Relaxed structures from a DFT study of N on O's site in amorphous In-Ga oxide (In:Ga = 1:5)

They can include metastable forms and reference structures, such as a clean host or a free molecule. Learned potentials proposed many of the starting structures, and made any amorphous part.

A periodic cell (Ga60In12NO107, charge -1), relaxed in HSE06:
180
Lattice="12.9709 0 0 0 12.9709 0 0 0 12.9709" pbc="T T T"
O 8.386 0.277 0.032
O 5.813 1.793 0.084
O 7.517 8.293 0.136
O 5.824 10.992 0.087
O 9.239 10.685 0.214
Ga 6.515 12.867 0.19
O 6.374 5.347 0.301
O 12.842 6.212 0.335
Ga 11.841 7.743 0.337
Ga 3.962 1.278 0.376
Ga 0.258 3.05 0.355
O 2.385 7.588 0.374
O 12.723 9.357 0.357
Ga 9.086 1.947 0.584
Ga 4.724 6.182 0.589
O 0.124 11.816 0.559
O 2.927 12.805 0.637
O 10.227 5.428 0.657
Ga 1.196 0.31 0.765
O 1.681 4.195 0.775
O 8.006 3.329 1.106
In 5.939 3.469 1.504
O 11.955 3.637 1.543
Ga 5.008 11.002 1.732
O 0.421 1.595 1.818
Ga 11.883 5.476 1.897
Ga 0.026 10.481 1.945
O 5.523 12.783 1.852
O 3.746 2.209 1.973
Ga 9.582 10.709 2.008
N 4.421 4.916 2.092
O 5.005 7.509 2.082
O 11.295 7.456 2.115
O 9.943 1.702 2.206
Ga 2.862 3.835 2.212
In 8.908 4.858 2.156
In 2.815 8.243 2.312
In 7 8.29 2.265
O 3.485 10.231 2.462
Ga 11.775 2.094 2.616
O 11.29 10.752 2.679
O 8.309 6.737 2.755
O 0.915 9.043 2.82
O 8.933 9.211 2.805
O 6.295 10.203 2.816
O 8.711 12.045 2.993
O 0.344 6.029 3.071
O 0.99 11.721 3.084
O 6.266 2.391 3.27
O 10.624 5.205 3.44
In 4.839 0.956 3.493
Ga 4.742 6.197 3.538
Ga 9.859 7.671 3.49
O 11.493 0.438 3.579
Ga 12.777 7.752 3.587
Ga 9.659 0.517 3.728
O 3.01 6.842 3.796
Ga 2.554 11.093 3.828
Ga 7.267 11.283 3.926
O 2.133 3.951 3.978
O 7.802 4.513 3.996
Ga 0.129 12.914 4.205
O 12.124 2.87 4.301
O 11.322 8.475 4.442
O 3.565 12.507 4.36
Ga 1.583 5.76 4.525
O 6.316 7.469 4.526
O 1.333 1.219 4.6
Ga 7.284 2.921 4.649
O 6.327 12.679 4.698
O 8.721 1.679 4.84
Ga 7.616 6.153 4.839
In 10.994 10.474 4.762
Ga 11.315 4.388 4.896
O 3.941 2.085 5.107
Ga 0.862 2.944 5.101
O 5.005 5.205 5.106
O 9.21 7.066 5.213
O 0.74 7.301 5.219
O 7.804 10.272 5.361
Ga 3.818 3.839 5.528
O 2.176 10.342 5.484
O 12.442 11.791 5.558
O 9.779 12.3 5.592
Ga 2.867 0.678 5.716
O 0.022 4.792 5.67
O 2.563 5.201 6.182
In 6.626 8.801 6.267
Ga 8.052 0.966 6.416
O 6.723 2.32 6.353
O 5.184 10.367 6.438
Ga 5.721 12.138 6.355
O 10.366 4.242 6.523
O 7.792 5.538 6.624
Ga 1.39 8.263 6.584
O 10.266 9.862 6.603
O 3.222 8.19 6.716
Ga 9.58 6.093 6.849
Ga 3.473 10.011 6.825
O 1.669 12.805 6.805
O 1.563 2.642 6.855
In 4.206 6.347 6.942
O -0.001 9.439 6.882
Ga 8.739 10.97 6.913
Ga 0.847 11.146 6.889
Ga 11.133 12.65 6.888
O 4.29 0.053 7.048
O 11.682 1.461 7.044
O 11.327 6.802 7.016
Ga 12.843 5.796 7.231
O 7.362 12.435 7.222
Ga 11.371 8.609 7.326
O 4.393 3.814 7.385
Ga 10.494 2.736 7.618
O 5.867 7.384 7.573
O 9.041 1.543 7.861
Ga 5.875 2.901 7.929
O 0.921 7.132 8.021
O 7.734 9.764 7.957
In 0.607 1.096 8.055
O 2.215 10.397 8.109
O 12.533 12.027 8.092
In 2.321 4.096 8.169
O 9.9 11.948 8.253
O 0.121 4.616 8.614
In 7.187 6.129 8.568
O 9.181 6.723 8.632
O 7.15 3.979 8.787
O 3.333 5.858 8.83
Ga 3.961 0.235 8.864
O 5.232 1.606 9.152
O 11.166 8.82 9.168
O 2.319 0.865 9.347
Ga 8.907 0.276 9.371
O 10.331 3.148 9.43
In 11.543 10.877 9.449
Ga 2.039 6.939 9.5
Ga 7.684 10.076 9.725
O 4.012 11.571 9.724
Ga 8.498 3.243 9.838
O 12.893 1.791 9.876
Ga 2.43 10.431 10
Ga 10.147 7.502 10.1
O 2.282 3.603 10.179
O 2.627 8.483 10.241
O 7.764 1.619 10.289
Ga 12.665 5.08 10.354
O 8.313 11.7 10.393
O 0.633 10.724 10.502
O 10.294 0.479 10.646
O 10.986 5.846 10.635
O 6.655 6.541 10.562
O 8.618 8.726 10.626
O 6.097 9.7 10.611
Ga 1.705 1.888 10.755
Ga 11.312 2.092 10.778
Ga 5.959 1.724 10.917
O 1.095 6.162 10.913
O 5.588 3.656 11.034
O 8.546 4.475 11.213
Ga 3.746 3.884 11.286
Ga 4.985 11.125 11.326
O 11.056 11.062 11.418
O 5.699 12.902 11.437
O 12.287 3.796 11.649
Ga 6.817 4.992 11.565
Ga 6.456 8.114 11.563
O 3.427 2.111 11.8
O 3.32 10.319 11.813
Ga 9.496 12.108 11.838
Ga 10.347 4.59 12.025
Ga 3.277 8.5 11.976
O 10.547 8.029 12.06
Ga 12.75 10.729 12.101
O 0.788 1.544 12.326
O 10.21 2.637 12.261
O 3.486 5.404 12.258
O 4.867 7.723 12.375
Ga 9.062 8.996 12.434
Ga 1.646 5.897 12.753
